Relaxed structures from a DFT study of these cases:
- tetrakis(ethylmethylamido)hafnium adsorbed on a full inhibitor layer of acetic acid (bound by AcOH → C2H3O2* + ½ H2; 6.7 per nm²) on bare Cu(111)
- the reaction Hf(NEtMe)4 → C12H31HfN4* + H* (by C-H scission; Hf(NEtMe)4 = tetrakis(ethylmethylamido)hafnium) at a full inhibitor layer of acetic acid (bound by AcOH → C2H3O2* + ½ H2; 6.7 per nm²) on bare Cu(111)
- tetrakis(ethylmethylamido)hafnium adsorbed on a full inhibitor layer of acetic acid (bound by AcOH → C2H3O2* + ½ H2; 6.7 per nm²), less one molecule per cell, on bare Cu(111)
- the reaction Hf(NEtMe)4 → Hf(NEtMe)3* + NEtMe* (Hf(NEtMe)4 = tetrakis(ethylmethylamido)hafnium) at a full inhibitor layer of acetic acid (bound by AcOH → C2H3O2* + ½ H2; 6.7 per nm²), less one molecule per cell, on bare Cu(111)
- the reaction Hf(NEtMe)4 → C12H31HfN4* + H* (by C-H scission; Hf(NEtMe)4 = tetrakis(ethylmethylamido)hafnium) at a full inhibitor layer of acetic acid (bound by AcOH → C2H3O2* + ½ H2; 6.7 per nm²), less one molecule per cell, on bare Cu(111)
- the reaction [C2H3O2]* + Hf(NEtMe)4 → NEtMe* + [C2H3O2]Hf(NEtMe)3* (Hf(NEtMe)4 = tetrakis(ethylmethylamido)hafnium) at a full inhibitor layer of acetic acid (bound by AcOH → C2H3O2* + ½ H2; 6.7 per nm²), less one molecule per cell, on bare Cu(111)

They can include metastable forms and reference structures, such as a clean host or a free molecule. Learned potentials proposed many of the starting structures, and made any amorphous part.

A slab (C30Cu108H59HfN4O18), relaxed in r2SCAN+rVV10 with the first 54 atoms held:
220
Lattice="13.0813 0 0 -6.5407 11.3288 0 0 0 30" pbc="T T F"
Cu 2.907 0 6
Cu 7.267 0 6
Cu 11.628 0 6
Cu 0.727 1.259 6
Cu 5.087 1.259 6
Cu 9.448 1.259 6
Cu -1.454 2.518 6
Cu 2.907 2.518 6
Cu 7.267 2.518 6
Cu 0.727 3.776 6
Cu 5.087 3.776 6
Cu 9.448 3.776 6
Cu -1.454 5.035 6
Cu 2.907 5.035 6
Cu 7.267 5.035 6
Cu -3.634 6.294 6
Cu 0.727 6.294 6
Cu 5.087 6.294 6
Cu -1.454 7.553 6
Cu 2.907 7.553 6
Cu 7.267 7.553 6
Cu -3.634 8.811 6
Cu 0.727 8.811 6
Cu 5.087 8.811 6
Cu -5.814 10.07 6
Cu -1.453 10.07 6
Cu 2.907 10.07 6
Cu 1.454 0 8.056
Cu 5.814 0 8.056
Cu 10.174 0 8.056
Cu -0.727 1.259 8.056
Cu 3.634 1.259 8.056
Cu 7.994 1.259 8.056
Cu 1.454 2.518 8.056
Cu 5.814 2.518 8.056
Cu 10.174 2.518 8.056
Cu -0.727 3.776 8.056
Cu 3.634 3.776 8.056
Cu 7.994 3.776 8.056
Cu -2.907 5.035 8.056
Cu 1.454 5.035 8.056
Cu 5.814 5.035 8.056
Cu -0.727 6.294 8.056
Cu 3.634 6.294 8.056
Cu 7.994 6.294 8.056
Cu -2.907 7.553 8.056
Cu 1.454 7.553 8.056
Cu 5.814 7.553 8.056
Cu -5.087 8.811 8.056
Cu -0.727 8.811 8.056
Cu 3.634 8.811 8.056
Cu -2.907 10.07 8.056
Cu 1.454 10.07 8.056
Cu 5.814 10.07 8.056
Cu 2.157 1.235 10.072
Cu 6.514 1.237 10.104
Cu 10.901 1.228 10.072
Cu 0.004 2.496 10.076
Cu 4.363 2.503 10.086
Cu 8.68 2.514 10.08
Cu 2.166 3.793 10.1
Cu 6.527 3.762 10.142
Cu 10.861 3.775 10.092
Cu -0.015 4.997 10.111
Cu 4.338 5.015 10.102
Cu -2.215 6.283 10.117
Cu 2.16 6.281 10.098
Cu 6.561 6.275 10.128
Cu -0.017 7.525 10.101
Cu 4.37 7.564 10.085
Cu 2.178 8.811 10.082
Cu -4.381 10.033 10.099
Cu -0.001 10.028 10.105
Cu 4.348 10.06 10.131
Cu -2.179 11.287 10.08
Cu 2.17 11.319 10.091
Cu 8.693 5.021 10.167
Cu 8.715 7.545 10.159
Cu -2.187 8.79 10.159
Cu 6.545 8.801 10.165
Cu 6.537 11.315 10.159
Cu 9.453 1.262 12.043
Cu 2.891 2.512 12.014
Cu 11.614 2.52 12.013
Cu -3.645 11.326 12.032
Cu 5.008 1.223 12.113
Cu 7.198 2.43 12.145
Cu 5.014 3.774 12.14
Cu -1.487 4.97 12.117
Cu 0.714 6.218 12.112
Cu 5.067 6.301 12.05
Cu 2.92 7.547 12.057
Cu 0.756 8.706 12.118
Cu 0.712 11.294 12.092
Cu 11.602 0.027 12.163
Cu 0.717 1.264 12.208
Cu 0.717 3.738 12.178
Cu 9.404 3.736 12.163
Cu 7.198 4.969 12.241
Cu 2.89 5.073 12.189
Cu 9.431 6.253 12.196
Cu -1.467 7.52 12.159
Cu 7.25 7.528 12.209
Cu -3.605 8.829 12.194
Cu 5.058 8.815 12.165
Cu -1.386 10.028 12.166
Cu -5.793 10.092 12.2
Cu 2.852 10.093 12.151
N 0.784 2.516 13.743
O -0.788 6.319 13.767
O 9.497 2.54 13.855
O 4.57 0.948 14.036
H 2.915 2.627 13.969
O 1.293 8.335 14.041
O 7.406 1.796 14.115
H -1.292 2.293 14.071
O 4.976 3.75 14.101
O 2.434 5.327 14.116
O 5.044 9.079 14.092
O -3.505 9.279 14.134
O 2.314 10.322 14.097
O -5.421 10.439 14.149
O -0.764 10.402 14.087
O 4.929 11.312 14.131
O 7.048 4.577 14.216
O 9.316 6.25 14.159
O 7.372 7.378 14.166
H 4.874 6.36 14.342
C 5.183 0.038 14.65
C 8.554 2.038 14.558
C 1.998 2.467 14.557
C -0.412 2.684 14.6
C 6.02 4.061 14.733
C 8.304 6.746 14.732
C 1.769 9.334 14.66
C -4.434 9.903 14.719
C 4.988 10.187 14.691
H -0.583 3.749 14.776
H 2.117 1.496 15.047
C -0.67 6.476 15.035
H 3.849 7.598 15.001
C 2.992 5.693 15.172
C 4.188 6.576 15.165
H -0.962 8.564 15.174
H 2.012 3.259 15.311
H -2.384 7.606 15.426
O -0.047 5.642 15.738
C -1.322 7.656 15.657
H -0.041 0.932 15.798
H 9.759 1.015 15.919
C -0.327 1.972 15.938
C 8.919 1.708 15.97
C 5.222 0.139 16.149
H 4.723 6.547 16.112
C 6.012 3.818 16.22
C 8.218 6.576 16.226
C 1.666 9.326 16.156
C -4.371 9.997 16.222
C 5.025 10.121 16.195
O 2.531 5.385 16.325
H 6.139 0.67 16.413
H 11.778 2.003 16.425
H 0.631 9.547 16.418
H 4.377 0.72 16.511
H 8.094 1.257 16.516
H 9.266 2.611 16.475
H 5.209 3.134 16.483
H 6.974 3.424 16.543
H 8.294 5.514 16.451
H 4.633 9.168 16.547
H 6.068 10.195 16.502
H 0.393 2.452 16.602
H -2.137 4.58 16.618
H 7.28 6.976 16.607
H 1.886 8.335 16.559
H -5.127 9.327 16.634
H -3.398 9.689 16.596
H 2.308 10.079 16.604
H -1.296 10.486 16.619
H -4.606 11.009 16.554
H 5.853 4.763 16.741
H -4.024 7.073 16.714
H -1.155 7.673 16.734
H 4.493 10.95 16.655
C -2.236 4.573 17.705
Hf 0.898 5.314 17.658
H 10.607 3.54 18.019
H 9.976 5.188 17.962
H 3.64 4.222 18.051
H 3.435 2.487 18.207
N -1.025 5.032 18.339
H 3.562 6.539 18.346
N 1.703 3.631 18.533
H 3.216 8.252 18.632
H 1.358 1.558 18.728
C 3.143 3.457 18.651
N 1.536 6.969 18.683
H -0.077 2.579 18.885
C 2.943 7.225 18.928
H 0.945 8.972 18.868
H -0.349 7.782 18.976
C 0.985 2.519 19.122
C 0.682 7.982 19.281
C -1.124 4.978 19.794
H 3.224 7.107 19.983
C 3.673 3.526 20.082
H 4.764 3.467 20.089
H -1.365 3.952 20.119
H -3.171 5.647 20.122
H -1.986 6.956 20.083
H 1.08 2.477 20.215
H -0.136 5.201 20.219
C -2.155 5.926 20.404
H 3.375 4.468 20.547
H 3.295 2.709 20.698
C 0.746 8.067 20.805
H 1.729 8.393 21.148
H 0.013 8.787 21.175
H 0.533 7.098 21.259
H -2.098 5.896 21.494

A slab (C18Cu108H27O18), relaxed in r2SCAN+rVV10 with the first 54 atoms held:
171
Lattice="13.0813 0 0 -6.5407 11.3288 0 0 0 25" pbc="T T F"
Cu 2.907 0 6
Cu 7.267 0 6
Cu 11.628 0 6
Cu 0.727 1.259 6
Cu 5.087 1.259 6
Cu 9.448 1.259 6
Cu -1.454 2.518 6
Cu 2.907 2.518 6
Cu 7.267 2.518 6
Cu 0.727 3.776 6
Cu 5.087 3.776 6
Cu 9.448 3.776 6
Cu -1.454 5.035 6
Cu 2.907 5.035 6
Cu 7.267 5.035 6
Cu -3.634 6.294 6
Cu 0.727 6.294 6
Cu 5.087 6.294 6
Cu -1.454 7.553 6
Cu 2.907 7.553 6
Cu 7.267 7.553 6
Cu -3.634 8.811 6
Cu 0.727 8.811 6
Cu 5.087 8.811 6
Cu -5.814 10.07 6
Cu -1.453 10.07 6
Cu 2.907 10.07 6
Cu 1.454 0 8.056
Cu 5.814 0 8.056
Cu 10.174 0 8.056
Cu -0.727 1.259 8.056
Cu 3.634 1.259 8.056
Cu 7.994 1.259 8.056
Cu 1.454 2.518 8.056
Cu 5.814 2.518 8.056
Cu 10.174 2.518 8.056
Cu -0.727 3.776 8.056
Cu 3.634 3.776 8.056
Cu 7.994 3.776 8.056
Cu -2.907 5.035 8.056
Cu 1.454 5.035 8.056
Cu 5.814 5.035 8.056
Cu -0.727 6.294 8.056
Cu 3.634 6.294 8.056
Cu 7.994 6.294 8.056
Cu -2.907 7.553 8.056
Cu 1.454 7.553 8.056
Cu 5.814 7.553 8.056
Cu -5.087 8.811 8.056
Cu -0.727 8.811 8.056
Cu 3.634 8.811 8.056
Cu -2.907 10.07 8.056
Cu 1.454 10.07 8.056
Cu 5.814 10.07 8.056
Cu 2.183 1.212 10.076
Cu 6.528 1.24 10.104
Cu 10.9 1.232 10.072
Cu 0.008 2.513 10.091
Cu 4.355 2.508 10.07
Cu 8.689 2.514 10.079
Cu 2.167 3.778 10.074
Cu 6.534 3.763 10.147
Cu 10.869 3.77 10.097
Cu -0.029 5.015 10.108
Cu 4.351 5.02 10.083
Cu -2.217 6.275 10.148
Cu 2.16 6.29 10.074
Cu 6.564 6.279 10.127
Cu -0.024 7.518 10.116
Cu 4.37 7.566 10.094
Cu 2.181 8.814 10.075
Cu -4.361 10.042 10.134
Cu -0.007 10.032 10.104
Cu 4.35 10.055 10.14
Cu -2.18 11.272 10.084
Cu 2.178 11.325 10.088
Cu 6.524 11.286 10.103
Cu 8.69 5.022 10.166
Cu 8.716 7.551 10.165
Cu -2.188 8.776 10.179
Cu 6.536 8.795 10.173
Cu 2.854 2.502 12.035
Cu 2.937 0.009 12.133
Cu 11.627 0.024 12.146
Cu 0.735 1.246 12.079
Cu 5.046 1.253 12.056
Cu 9.465 1.276 12.053
Cu -1.407 2.487 12.052
Cu 4.999 3.747 12.122
Cu 9.4 3.744 12.134
Cu -1.478 4.955 12.144
Cu 2.942 5.061 12.089
Cu 0.724 6.253 12.116
Cu 5.057 6.303 12.06
Cu 2.921 7.548 12.067
Cu 0.76 8.724 12.09
Cu 2.869 10.108 12.14
Cu 0.73 11.303 12.098
Cu 7.203 2.44 12.169
Cu 0.716 3.685 12.167
Cu 9.387 6.255 12.199
Cu -1.445 7.484 12.21
Cu 7.215 7.542 12.209
Cu -3.61 8.812 12.225
Cu 5.033 8.813 12.226
Cu -1.379 10.023 12.173
Cu -5.796 10.089 12.168
Cu 7.169 4.97 12.256
O 1.553 4.889 13.558
O 4.03 0.758 13.845
O 9.59 2.494 13.775
O 1.334 8.435 13.987
O 2.11 10.529 14.027
O 11.473 0.014 14.086
O 4.771 3.771 14.074
O -1.357 4.968 14.083
O 9.151 6.219 14.138
O -1.23 7.211 14.137
O -5.453 10.475 14.071
O -0.969 10.489 14.107
O 7.439 2.048 14.181
O 6.778 4.75 14.22
O 7.284 7.465 14.166
O 4.827 9.098 14.17
O -3.585 9.238 14.167
C 4.877 0.104 14.553
C 8.614 2.227 14.568
C 1.633 9.502 14.594
C 5.737 4.256 14.728
C -1.298 6.077 14.686
C 8.207 6.814 14.726
C -4.487 9.945 14.691
C 4.914 10.242 14.701
C 1.824 4.589 14.843
H 3.345 6.055 15.131
O 1.604 3.497 15.308
H 1.734 6.609 15.52
C 2.405 5.751 15.599
H 5.918 1.257 15.937
C 5.073 0.564 15.965
C 8.973 2.16 16.019
H 9.877 1.562 16.127
C 1.413 9.517 16.079
C 5.624 4.258 16.229
C -1.279 6.021 16.189
C 8.214 6.754 16.229
C -4.43 10.199 16.172
C 4.972 10.313 16.203
H 4.197 1.1 16.322
H 0.428 9.097 16.283
H 9.216 3.173 16.352
H -4.563 11.265 16.356
H 4.719 3.747 16.548
H -2.12 5.419 16.53
H -0.369 5.516 16.517
H 8.314 5.716 16.545
H 1.493 10.525 16.479
H 5.693 11.074 16.501
H 8.159 1.759 16.62
H 5.608 5.291 16.581
H 2.576 5.482 16.639
H -1.329 7.021 16.616
H 7.306 7.188 16.643
H -3.997 7.301 16.595
H 2.16 8.875 16.551
H 5.225 9.343 16.629
H -5.262 9.677 16.647
H -3.493 9.845 16.596
H 3.991 10.618 16.576
H -1.214 11.059 16.615
H 6.505 3.781 16.662

A slab (C30Cu108H59HfN4O18), relaxed in r2SCAN+rVV10 with the first 54 atoms held:
220
Lattice="13.0813 0 0 -6.5407 11.3288 0 0 0 30" pbc="T T F"
Cu 2.907 0 6
Cu 7.267 0 6
Cu 11.628 0 6
Cu 0.727 1.259 6
Cu 5.087 1.259 6
Cu 9.448 1.259 6
Cu -1.454 2.518 6
Cu 2.907 2.518 6
Cu 7.267 2.518 6
Cu 0.727 3.776 6
Cu 5.087 3.776 6
Cu 9.448 3.776 6
Cu -1.454 5.035 6
Cu 2.907 5.035 6
Cu 7.267 5.035 6
Cu -3.634 6.294 6
Cu 0.727 6.294 6
Cu 5.087 6.294 6
Cu -1.454 7.553 6
Cu 2.907 7.553 6
Cu 7.267 7.553 6
Cu -3.634 8.811 6
Cu 0.727 8.811 6
Cu 5.087 8.811 6
Cu -5.814 10.07 6
Cu -1.453 10.07 6
Cu 2.907 10.07 6
Cu 1.454 0 8.056
Cu 5.814 0 8.056
Cu 10.174 0 8.056
Cu -0.727 1.259 8.056
Cu 3.634 1.259 8.056
Cu 7.994 1.259 8.056
Cu 1.454 2.518 8.056
Cu 5.814 2.518 8.056
Cu 10.174 2.518 8.056
Cu -0.727 3.776 8.056
Cu 3.634 3.776 8.056
Cu 7.994 3.776 8.056
Cu -2.907 5.035 8.056
Cu 1.454 5.035 8.056
Cu 5.814 5.035 8.056
Cu -0.727 6.294 8.056
Cu 3.634 6.294 8.056
Cu 7.994 6.294 8.056
Cu -2.907 7.553 8.056
Cu 1.454 7.553 8.056
Cu 5.814 7.553 8.056
Cu -5.087 8.811 8.056
Cu -0.727 8.811 8.056
Cu 3.634 8.811 8.056
Cu -2.907 10.07 8.056
Cu 1.454 10.07 8.056
Cu 5.814 10.07 8.056
Cu 6.499 1.25 10.075
Cu 10.892 1.236 10.079
Cu 8.721 2.473 10.084
Cu 2.15 3.736 10.092
Cu 10.914 3.747 10.108
Cu 6.52 3.763 10.087
Cu -0.019 5.021 10.11
Cu 4.363 5.002 10.093
Cu 8.707 5.022 10.064
Cu -2.181 6.296 10.07
Cu 2.161 6.273 10.093
Cu 6.523 6.288 10.12
Cu 4.353 7.521 10.135
Cu 0.006 7.558 10.082
Cu 8.703 7.557 10.091
Cu -2.197 8.81 10.124
Cu 2.189 8.782 10.085
Cu 4.348 10.019 10.095
Cu -0.014 10.063 10.076
Cu -6.514 11.305 10.118
Cu -2.206 11.319 10.144
Cu 2.204 11.323 10.124
Cu 2.177 1.254 10.155
Cu -0.014 2.489 10.154
Cu 4.339 2.5 10.182
Cu 6.537 8.79 10.156
Cu -4.374 10.055 10.175
Cu 7.28 0.05 12.046
Cu 9.39 3.764 12.049
Cu 2.891 4.998 12.035
Cu 9.442 6.253 12.04
Cu 5.07 11.266 12.014
Cu 7.284 2.501 12.069
Cu 0.644 3.793 12.147
Cu -1.55 4.997 12.117
Cu 7.296 4.982 12.115
Cu 5.072 6.235 12.148
Cu 0.702 6.291 12.114
Cu -1.411 7.547 12.082
Cu 2.875 7.467 12.141
Cu 0.747 8.862 12.071
Cu -1.423 10.054 12.137
Cu 2.882 10.051 12.143
Cu 0.699 1.239 12.191
Cu 5.116 1.243 12.206
Cu 11.585 2.421 12.183
Cu 2.887 2.559 12.22
Cu 5.144 3.747 12.18
Cu 7.274 7.473 12.164
Cu -3.615 8.761 12.171
Cu 5.039 8.766 12.171
Cu 7.229 10.016 12.24
Cu -3.645 11.321 12.188
Cu 9.408 1.282 12.293
N 10.621 1.688 13.825
O -0.382 7.152 13.888
O 1.8 9.482 13.879
H 4.54 10.972 13.885
O -1.911 5.543 14.033
O 2.769 0.099 14.137
O 5.433 0.971 14.136
O 2.801 3.284 14.116
O 5.47 3.901 14.123
O 0.76 4.216 14.089
O 4.909 6.065 14.076
O 7.617 7.169 14.088
O 2.482 7.365 14.11
O -3.473 8.207 14.058
O 5.008 8.812 14.143
O -1.183 10.055 14.078
O 0.854 1.263 14.153
O 6.993 9.84 14.221
H 10.242 3.708 14.308
C 11.011 0.5 14.576
C -1.095 6.338 14.556
C 8.671 7.586 14.638
C 2.029 8.428 14.578
C 1.807 0.659 14.719
C 10.694 2.822 14.734
C 1.817 3.839 14.671
C 5.203 5.001 14.676
C -1.151 11.16 14.679
C 6.008 9.266 14.757
H 7.969 1.961 14.877
O 8.196 4.581 14.913
H 12.008 0.646 15.008
H -1.341 3.054 14.98
H 2.474 11.317 15.225
C 10.014 0.085 15.647
H 6.483 2.514 15.569
H 10.172 2.612 15.674
C 7.554 2.448 15.763
C 8.11 3.83 15.86
C 1.665 8.501 16.031
H 3.766 10.445 16.047
C 1.911 4.121 16.148
C -0.952 6.332 16.051
C -4.213 7.295 16.097
H 0.579 8.597 16.083
C 1.821 0.622 16.225
C 5.248 5.093 16.181
H -3.548 6.436 16.162
C -1.114 11.107 16.186
H 2.1 5.19 16.267
H 0.1 6.224 16.303
C 6.003 9.168 16.263
H -1.298 7.287 16.449
H 9.986 0.794 16.476
H -1.527 5.515 16.485
H 6.188 5.575 16.456
H 4.434 5.727 16.53
H 2.094 9.388 16.492
H -1.709 10.266 16.539
H -4.602 10.917 16.55
H -0.078 10.955 16.502
H 5.068 0.713 16.613
H 0.91 1.05 16.64
H 2.686 1.185 16.581
H 2.728 3.567 16.603
H 0.964 3.886 16.635
H 5.198 4.11 16.646
H 7.936 7.01 16.576
H 1.989 7.608 16.562
H -3.751 8.15 16.594
H 5.251 8.456 16.598
H 6.987 8.881 16.623
H 7.755 1.853 16.654
H 5.784 10.153 16.681
O 8.501 4.211 17.08
H -1.067 2.905 17.522
H 10.55 2.063 17.994
H 8.817 0.009 18.304
C 11.436 2.58 18.402
H 12.431 0.671 18.599
H 6.196 1.679 18.68
H -3.489 6.602 18.726
H -0.368 4.889 18.867
H 6.317 3.395 19.048
Hf 8.97 3.927 18.987
H 0.674 10.993 18.962
C -0.832 1.566 19.198
N -2.109 3.731 19.167
H 8.148 7.48 19.227
C 1.72 11.159 19.227
C 6.571 2.393 19.424
H 0.139 1.974 19.485
N 8.005 2.283 19.649
C 8.921 6.78 19.577
C -1.049 4.573 19.673
H 2.097 10.238 19.677
N 8.346 5.53 20.042
H 11.722 1.273 20.108
H -1.471 5.471 20.128
C 8.423 1.003 20.19
H -3.565 7.289 20.345
H 6.004 2.248 20.355
H -0.444 4.071 20.437
H 9.473 1.088 20.482
H 6.592 6.408 20.782
H 7.859 0.794 21.113
C 7.363 5.686 21.097
H 6.858 4.725 21.237
C 7.955 6.131 22.431
H 8.416 7.117 22.357
H 8.715 5.422 22.764
H 7.177 6.188 23.195

A slab (C30Cu108H59HfN4O18), relaxed in r2SCAN+rVV10 with the first 54 atoms held:
220
Lattice="13.0813 0 0 -6.5407 11.3288 0 0 0 30" pbc="T T F"
Cu 2.907 0 6
Cu 7.267 0 6
Cu 11.628 0 6
Cu 0.727 1.259 6
Cu 5.087 1.259 6
Cu 9.448 1.259 6
Cu -1.454 2.518 6
Cu 2.907 2.518 6
Cu 7.267 2.518 6
Cu 0.727 3.776 6
Cu 5.087 3.776 6
Cu 9.448 3.776 6
Cu -1.454 5.035 6
Cu 2.907 5.035 6
Cu 7.267 5.035 6
Cu -3.634 6.294 6
Cu 0.727 6.294 6
Cu 5.087 6.294 6
Cu -1.454 7.553 6
Cu 2.907 7.553 6
Cu 7.267 7.553 6
Cu -3.634 8.811 6
Cu 0.727 8.811 6
Cu 5.087 8.811 6
Cu -5.814 10.07 6
Cu -1.453 10.07 6
Cu 2.907 10.07 6
Cu 1.454 0 8.056
Cu 5.814 0 8.056
Cu 10.174 0 8.056
Cu -0.727 1.259 8.056
Cu 3.634 1.259 8.056
Cu 7.994 1.259 8.056
Cu 1.454 2.518 8.056
Cu 5.814 2.518 8.056
Cu 10.174 2.518 8.056
Cu -0.727 3.776 8.056
Cu 3.634 3.776 8.056
Cu 7.994 3.776 8.056
Cu -2.907 5.035 8.056
Cu 1.454 5.035 8.056
Cu 5.814 5.035 8.056
Cu -0.727 6.294 8.056
Cu 3.634 6.294 8.056
Cu 7.994 6.294 8.056
Cu -2.907 7.553 8.056
Cu 1.454 7.553 8.056
Cu 5.814 7.553 8.056
Cu -5.087 8.811 8.056
Cu -0.727 8.811 8.056
Cu 3.634 8.811 8.056
Cu -2.907 10.07 8.056
Cu 1.454 10.07 8.056
Cu 5.814 10.07 8.056
Cu 6.489 1.228 10.049
Cu 6.518 3.755 10.05
Cu 10.891 1.237 10.069
Cu 0.019 2.492 10.115
Cu 8.729 2.493 10.076
Cu 2.154 3.739 10.091
Cu 10.88 3.772 10.114
Cu -0.03 5.006 10.127
Cu 4.36 5.025 10.083
Cu 8.705 4.982 10.128
Cu -2.204 6.277 10.107
Cu 2.146 6.28 10.09
Cu 6.527 6.279 10.109
Cu -0.006 7.546 10.082
Cu 4.345 7.532 10.136
Cu 8.712 7.544 10.094
Cu -2.196 8.802 10.127
Cu 2.181 8.785 10.086
Cu 6.531 8.786 10.14
Cu -0.026 10.042 10.073
Cu 4.342 10.034 10.084
Cu -6.517 11.296 10.123
Cu -2.215 11.308 10.145
Cu 2.189 11.324 10.095
Cu 2.177 1.243 10.158
Cu 4.334 2.495 10.151
Cu -4.375 10.043 10.173
Cu 7.254 0.018 12.02
Cu -1.432 2.48 12.035
Cu 7.237 2.45 11.978
Cu 2.897 5.03 12.018
Cu 5.058 11.311 12.042
Cu 5.079 3.773 12.109
Cu 7.238 4.939 12.094
Cu 9.393 6.219 12.1
Cu 0.696 6.281 12.116
Cu -1.437 7.531 12.088
Cu 7.265 7.499 12.13
Cu 0.744 8.847 12.085
Cu 5.031 8.822 12.148
Cu 2.881 10.077 12.117
Cu 0.685 1.224 12.2
Cu 9.448 1.22 12.193
Cu 5.093 1.252 12.195
Cu 2.898 2.549 12.203
Cu 0.695 3.783 12.181
Cu -1.553 4.984 12.179
Cu 5.051 6.314 12.176
Cu 2.86 7.487 12.153
Cu -3.584 8.765 12.183
Cu 7.239 9.996 12.231
Cu -1.422 10.059 12.156
Cu -3.656 11.316 12.198
Cu 9.401 3.685 12.251
N 9.483 2.39 13.798
O 6.188 4.284 13.798
O -0.327 7.069 13.809
O 8.23 6.703 13.88
O 1.857 9.611 13.86
H 11.592 2.55 14.028
O 2.737 0.096 14.148
O 5.408 1.079 14.143
O 3.026 3.236 14.103
O 0.989 4.186 14.125
O 2.565 7.506 14.145
O -3.376 8.365 14.149
O 4.887 9.183 14.092
O -1.103 10.16 14.087
O 0.766 1.17 14.175
H 7.379 2.409 14.15
O -1.707 5.351 14.182
O 5.164 6.225 14.205
O 7.089 9.557 14.203
C 10.685 2.357 14.636
C 5.74 5.19 14.592
C -0.969 6.276 14.586
C -4.124 7.476 14.603
C 2.21 8.616 14.59
H 10.814 0.205 14.685
C 1.758 0.622 14.735
C 8.319 2.231 14.672
C 2.097 3.896 14.656
C 5.967 9.331 14.728
C -1.087 11.268 14.686
H 8.263 1.22 15.093
H 10.644 3.204 15.334
C 10.884 1.048 15.382
H 8.361 2.953 15.504
H 11.874 1.032 15.837
H 2.66 5.481 15.913
C 2.358 4.436 16.037
C 5.955 4.926 16.049
C -0.806 6.539 16.052
C -4.181 7.24 16.085
C 2.148 8.846 16.071
C 1.798 0.633 16.242
H 10.136 0.904 16.164
C 5.877 9.237 16.227
C -0.999 11.239 16.19
H 5.638 3.907 16.264
H 7.024 4.97 16.265
H 9.326 6.257 16.297
H 0.257 6.501 16.293
H -1.156 7.552 16.258
H 2.652 9.785 16.303
H 7.861 7.221 16.408
H 1.101 8.957 16.361
H 6.383 0.521 16.527
H 3.165 3.893 16.524
H 5.436 8.274 16.493
H 4.626 0.345 16.59
H 2.414 1.48 16.558
H 1.451 4.404 16.639
H -3.63 8.008 16.624
H 2.602 8.024 16.621
H 5.202 10.015 16.584
H -0.896 10.222 16.559
H -4.279 11.046 16.607
H 0.803 0.757 16.665
H 5.419 5.641 16.67
H -1.354 5.818 16.654
H 6.851 9.355 16.696
H -0.896 3.331 16.879
H 4.844 2.37 17.619
H 9.946 2.738 17.673
C -1.06 3.247 17.956
H 10.225 4.438 18.006
H -0.698 2.27 18.286
C 10.541 3.42 18.296
H 3.84 10.271 18.266
H 10.924 0.607 18.39
H -0.452 4.012 18.443
C 4.915 2.685 18.662
H 4.768 3.764 18.682
O 7.302 2.987 18.756
H 1.691 9.731 19.019
C 4.032 11.085 18.978
H 4.148 2.177 19.242
C 6.276 2.346 19.174
H 6.029 10.35 19.391
N 9.321 0.111 19.631
N 10.219 3.177 19.696
C 1.969 10.271 19.936
C 5.138 10.666 19.941
O 6.439 1.435 20.035
Hf 8.664 1.945 20.17
H -2.281 5.122 20.307
H 1.042 10.56 20.437
H 11.952 0.176 20.584
H -1.065 3.871 20.595
C -2.144 4.066 20.59
H 2.493 9.563 20.592
H 4.824 9.835 20.576
H 7.708 3.999 21.373
H 10.58 3.936 21.611
N 8.564 2.229 22.162
C 7.893 3.505 22.342
H 10.382 0.27 22.619
H 2.238 10.869 22.707
H 6.916 3.396 22.834
H 8.496 4.211 22.931
C 9.474 0.207 23.221
C 8.858 1.578 23.416
H 7.937 1.488 24.015
H 9.54 2.211 24.01
H 3.187 11.087 24.182
